Relaxed surfaces of InAlAs2 (I-42d)

Miller indices refer to the conventional cell with roughly a = 5.9 Å, c = 11.7 Å. A slab's termination, or an adsorbate's site, needn't be the most stable one. Unless it was free, the lattice is the bulk crystal's, which may come from another functional.

A (110) slab (6 Al, 12 As and 6 In atoms), relaxed in r2SCAN:
24
Lattice="7.1942 0 0 -2.3712 6.7922 0 0 0 24.9711" pbc="T T F"
As -1.281 5.878 6.935
As 3.595 2.707 7.138
In 3.325 0.171 7.729
Al 5.752 3.616 7.774
In -2.289 6.72 9.25
As 0.157 2.572 9.266
Al 2.513 3.336 9.259
As 2.455 5.789 9.518
As 3.606 2.405 11.294
In -1.114 3.335 11.485
As -1.043 5.983 11.497
Al 1.308 6.735 11.498
In 2.483 3.335 13.486
As 2.554 5.983 13.474
Al -2.289 6.735 13.473
As 0.009 2.405 13.677
As -1.142 5.789 15.453
As 3.754 2.572 15.705
Al -1.084 3.336 15.712
In 1.308 6.72 15.721
In 6.922 0.171 17.243
Al 2.155 3.616 17.197
As -0.002 2.707 17.833
As 2.316 5.878 18.036

A (102) slab (10 Al, 20 As and 10 In atoms), relaxed in r2SCAN:
40
Lattice="5.8905 0 0 0 16.6259 0 0 0 22.8706" pbc="T T F"
As 4.39 2.245 6.944
As 4.509 6.238 7.05
As 4.199 14.541 7.052
As 4.307 10.224 7.168
In 5.574 0.04 7.679
In 5.577 12.429 7.73
Al 5.574 4.194 7.757
Al 5.575 8.269 7.806
In 3.102 2.087 9.276
In 3.087 6.228 9.297
As 1.587 8.401 9.287
Al 3.077 10.367 9.292
As 1.76 12.455 9.322
Al 3.09 14.54 9.257
As 1.457 4.154 9.402
As 1.623 16.523 9.431
As 4.499 14.652 11.307
As 4.672 2.061 11.435
As 4.34 10.374 11.435
In 0.102 12.461 11.398
Al 0.126 16.613 11.398
Al 0.126 4.135 11.473
In 0.102 8.287 11.473
As 4.499 6.095 11.563
As 1.623 4.225 13.44
As 1.76 8.293 13.548
As 1.457 16.594 13.469
In 3.102 2.034 13.595
Al 3.09 6.208 13.614
Al 3.077 10.381 13.578
As 1.587 12.347 13.584
In 3.087 14.52 13.573
In 5.577 8.319 15.14
Al 5.575 12.479 15.064
Al 5.574 16.554 15.113
In 5.574 4.082 15.191
As 4.307 10.524 15.702
As 4.199 6.206 15.818
As 4.509 14.51 15.821
As 4.39 1.876 15.927

A (101) slab (12 Al, 24 As and 12 In atoms), relaxed in r2SCAN:
48
Lattice="5.8905 0 0 0 13.1274 0 0 0 30.1325" pbc="T T F"
As 5.073 11.942 7.492
In 1.802 3.057 8.054
As 4.37 7.174 8.321
In 5.641 9.501 8.363
As 1.094 0.218 8.492
Al 3.104 11.947 9.16
Al 5.626 5.388 9.423
As 4.488 3.201 9.585
As 1.88 9.867 9.825
Al 3.092 7.805 10.349
Al 5.85 1.254 10.468
As 1.578 5.919 10.924
As 4.375 12.575 11.157
In 3.045 3.848 11.736
In 0.102 10.544 11.762
As 1.346 1.947 12.417
As 4.364 8.508 12.366
In 0.089 6.537 13.045
In 2.94 0.007 13.237
As 4.48 4.508 13.863
As 1.502 11.053 13.932
Al 3.015 9.158 14.342
Al 0.061 2.619 14.411
As 1.714 7.17 15.005
As 4.659 0.649 15.128
Al 3.007 5.2 15.721
Al 0.069 11.788 15.791
As 4.447 9.893 16.2
As 1.535 3.311 16.269
In 5.885 7.812 16.896
In 3.034 1.282 17.087
As 4.291 5.872 17.715
As 1.419 12.438 17.766
In 0.1 3.971 18.397
In 3.047 10.402 18.371
As 1.429 8.372 18.976
As 4.523 1.9 19.208
Al 2.905 6.565 19.664
Al 0.147 0.014 19.784
As 4.825 11.079 20.308
As 1.543 4.618 20.547
Al 2.681 2.431 20.709
Al 0.159 9 20.972
As 4.039 7.601 21.64
As 1.425 0.645 21.812
In 2.696 11.445 21.769
In 4.747 4.762 22.079
As 2.127 9.004 22.64

A (211) slab (8 Al, 16 As and 8 In atoms), relaxed in r2SCAN with the first 13 atoms held:
32
Lattice="7.1942 0 0 -0.0402 11.0068 0 0 0 24.3672" pbc="T T F"
As 1.133 0.039 10.196
In 2.371 6.287 10.383
As 7.101 7.197 10.637
Al 1.186 2.355 11.025
As 6.042 3.1 11.212
Al 7.154 9.431 11.668
As 4.816 10.093 12.057
In 5.968 5.499 12.311
As 3.504 6.326 12.767
In 4.783 1.567 12.953
As 2.318 2.477 13.207
Al 3.557 8.643 13.596
As 1.219 9.387 13.782
As 5.645 4.805 7.38
In 0.64 3.467 7.71
As 4.43 0.911 7.837
In 6.973 0.818 8.083
As 3.427 7.817 8.502
Al 5.501 6.701 8.841
Al 4.746 3.103 8.985
As 2.464 3.831 9.539
In 3.613 10.179 9.647
Al 2.423 4.643 14.332
As -0.002 5.415 14.74
In 1.445 0.776 14.932
In 6.673 7.986 15.155
As 6.169 1.545 15.273
Al 5.572 3.821 15.66
As 4.338 8.735 16.002
Al 4.459 0.166 16.194
As 3.366 4.01 16.588
As 2.738 1.614 17.112
